Relaxed structures from a DFT study of interstitial H next to interstitial O in HfO2 (Pca21)

They can include metastable forms, forms that only their symmetry keeps from distorting, and reference structures, such as a clean host or a free molecule. Many lattices were held, and may come from another functional. Learned potentials proposed many of the starting structures, and made any amorphous part.

A supercell with the defect (1 H, 48 Hf and 97 O atoms, net moment 1 μB), relaxed in HSE06:
146
Lattice="-5.2461 -10.0602 5.0588 -5.2461 5.0301 -10.1176 5.2461 -5.0301 -10.1176" pbc="T T T"
Hf -0.079 -1.244 -17.633
O -1.433 -4.867 -16.433
O -1.46 0.138 -16.426
O -0.629 -2.204 -15.832
Hf -2.481 -6.23 -15.155
Hf -2.462 -1.175 -15.162
Hf 0.066 -3.949 -15.086
O 1.931 -3.111 -14.688
O -3.854 -5.217 -13.902
O -1.279 -4.866 -13.879
O -3.851 -0.187 -13.935
O -1.24 0.204 -13.906
O -4.52 -7.873 -13.382
O -1.917 -7.213 -13.356
O -4.536 -2.858 -13.358
O -1.925 -2.162 -13.341
O 0.568 -2.963 -13.163
Hf -5.423 -6.2 -12.66
Hf 2.437 -3.872 -12.669
Hf -2.81 1.185 -12.668
Hf -2.816 -8.871 -12.587
Hf -0.181 -6.243 -12.608
Hf -2.814 -3.865 -12.626
Hf -0.208 -1.102 -12.611
O -4.168 -10.013 -11.392
O -1.43 -9.906 -11.377
O -4.046 -5.208 -11.38
O 1.238 -5.23 -11.374
O -1.4 -4.845 -11.372
O 3.851 -4.835 -11.385
O -4.022 -0.208 -11.416
O -1.411 0.191 -11.394
O -5.975 -7.187 -10.863
O -3.328 2.165 -10.888
O -3.325 -7.829 -10.798
O -0.703 -7.209 -10.795
O -3.331 -2.883 -10.821
O 1.937 -2.877 -10.801
O -5.954 -2.171 -10.835
O -0.699 -2.168 -10.821
Hf -5.093 1.155 -10.175
Hf 0.175 -8.896 -10.102
Hf -5.118 -8.825 -10.085
Hf -2.443 -6.18 -10.087
Hf 2.827 -6.203 -10.092
Hf -5.091 -3.856 -10.112
Hf 0.199 -3.863 -10.115
Hf -2.443 -1.209 -10.147
Hf -2.428 -11.273 -9.963
O -6.478 -4.837 -8.864
O -3.854 -0.261 -8.895
O -6.463 0.172 -8.862
O -1.214 0.151 -8.889
O -3.877 -10.279 -8.825
O -1.22 -9.865 -8.841
O -3.842 -5.206 -8.847
O 1.426 -5.224 -8.848
O 4.083 -4.877 -8.834
O -1.202 -4.832 -8.841
O -4.557 2.116 -8.469
O -4.525 -7.881 -8.284
O 0.707 -7.894 -8.291
O -7.151 -7.198 -8.34
O -1.922 -7.186 -8.268
O 3.36 -7.21 -8.276
O -4.562 -2.867 -8.288
O 0.704 -2.871 -8.295
O -7.163 -2.169 -8.292
O -1.928 -2.166 -8.303
O -1.899 -12.123 -8.045
Hf -2.787 1.079 -7.742
Hf -2.795 -8.881 -7.562
Hf 2.454 -8.882 -7.587
Hf -5.412 -6.184 -7.597
Hf -0.17 -6.199 -7.578
Hf -8.057 -3.861 -7.594
Hf 2.469 -3.88 -7.575
Hf -2.805 -3.843 -7.575
Hf -5.436 -1.176 -7.577
Hf -0.166 -1.195 -7.592
Hf -0.139 -11.229 -7.528
O -3.27 2.901 -6.639
O -4.034 -0.016 -6.351
O -1.446 0.229 -6.355
O -4.039 -10.224 -6.307
O 1.228 -10.234 -6.296
O -1.39 -9.843 -6.302
O -9.273 -5.228 -6.324
O -4.03 -5.2 -6.313
O 1.193 -5.209 -6.326
O -6.642 -4.822 -6.338
O -1.418 -4.82 -6.318
O -3.319 -7.885 -5.757
O 1.934 -7.888 -5.772
O -5.935 -7.2 -5.849
O -0.691 -7.179 -5.758
O -8.561 -2.876 -5.792
O 1.909 -2.859 -5.78
O -3.354 -2.811 -5.783
O -0.719 -2.143 -5.778
O -0.646 -12.203 -5.684
O -5.935 -2.143 -5.746
Hf -2.437 -11.247 -5.058
Hf -7.677 -6.203 -5.107
Hf -2.443 -6.191 -5.052
Hf 0.161 -3.846 -5.067
Hf -2.465 -1.142 -5.053
Hf 0.18 -13.932 -5.026
Hf -5.069 -8.851 -5.039
Hf 0.171 -8.877 -5.045
Hf -5.081 -3.854 -5.035
O -3.834 -10.252 -3.796
O -1.218 -9.865 -3.787
O -9.022 -5.261 -3.762
O -3.832 -5.231 -3.784
O -6.447 -4.872 -3.797
O -1.218 -4.835 -3.796
O -3.944 -0.353 -3.771
O -1.234 0.191 -3.801
O -7.038 -7.301 -3.444
O -1.914 -7.204 -3.25
O 0.699 -2.856 -3.261
O -1.928 -2.17 -3.27
O -1.921 -12.235 -3.239
O -4.525 -7.891 -3.227
O -4.57 -2.93 -3.188
Hf -2.792 -8.895 -2.532
Hf -5.404 -6.188 -2.518
Hf -0.183 -6.207 -2.538
Hf -2.798 -3.847 -2.516
Hf -0.185 -1.171 -2.529
H -8.045 -6.751 -2.345
O -4.042 -10.25 -1.273
O -1.415 -9.866 -1.266
O -4.035 -5.232 -1.252
O -1.423 -4.865 -1.277
O -0.728 -2.194 -0.772
O -3.332 -7.9 -0.706
O -5.974 -7.214 -0.658
O -3.319 -2.871 -0.692
Hf -2.464 -11.227 -0.009
Hf -5.069 -8.894 -0.001
Hf -2.454 -6.21 0.012
O -3.854 -10.255 1.259
O -3.838 -5.222 1.275
O -4.547 -7.895 1.815
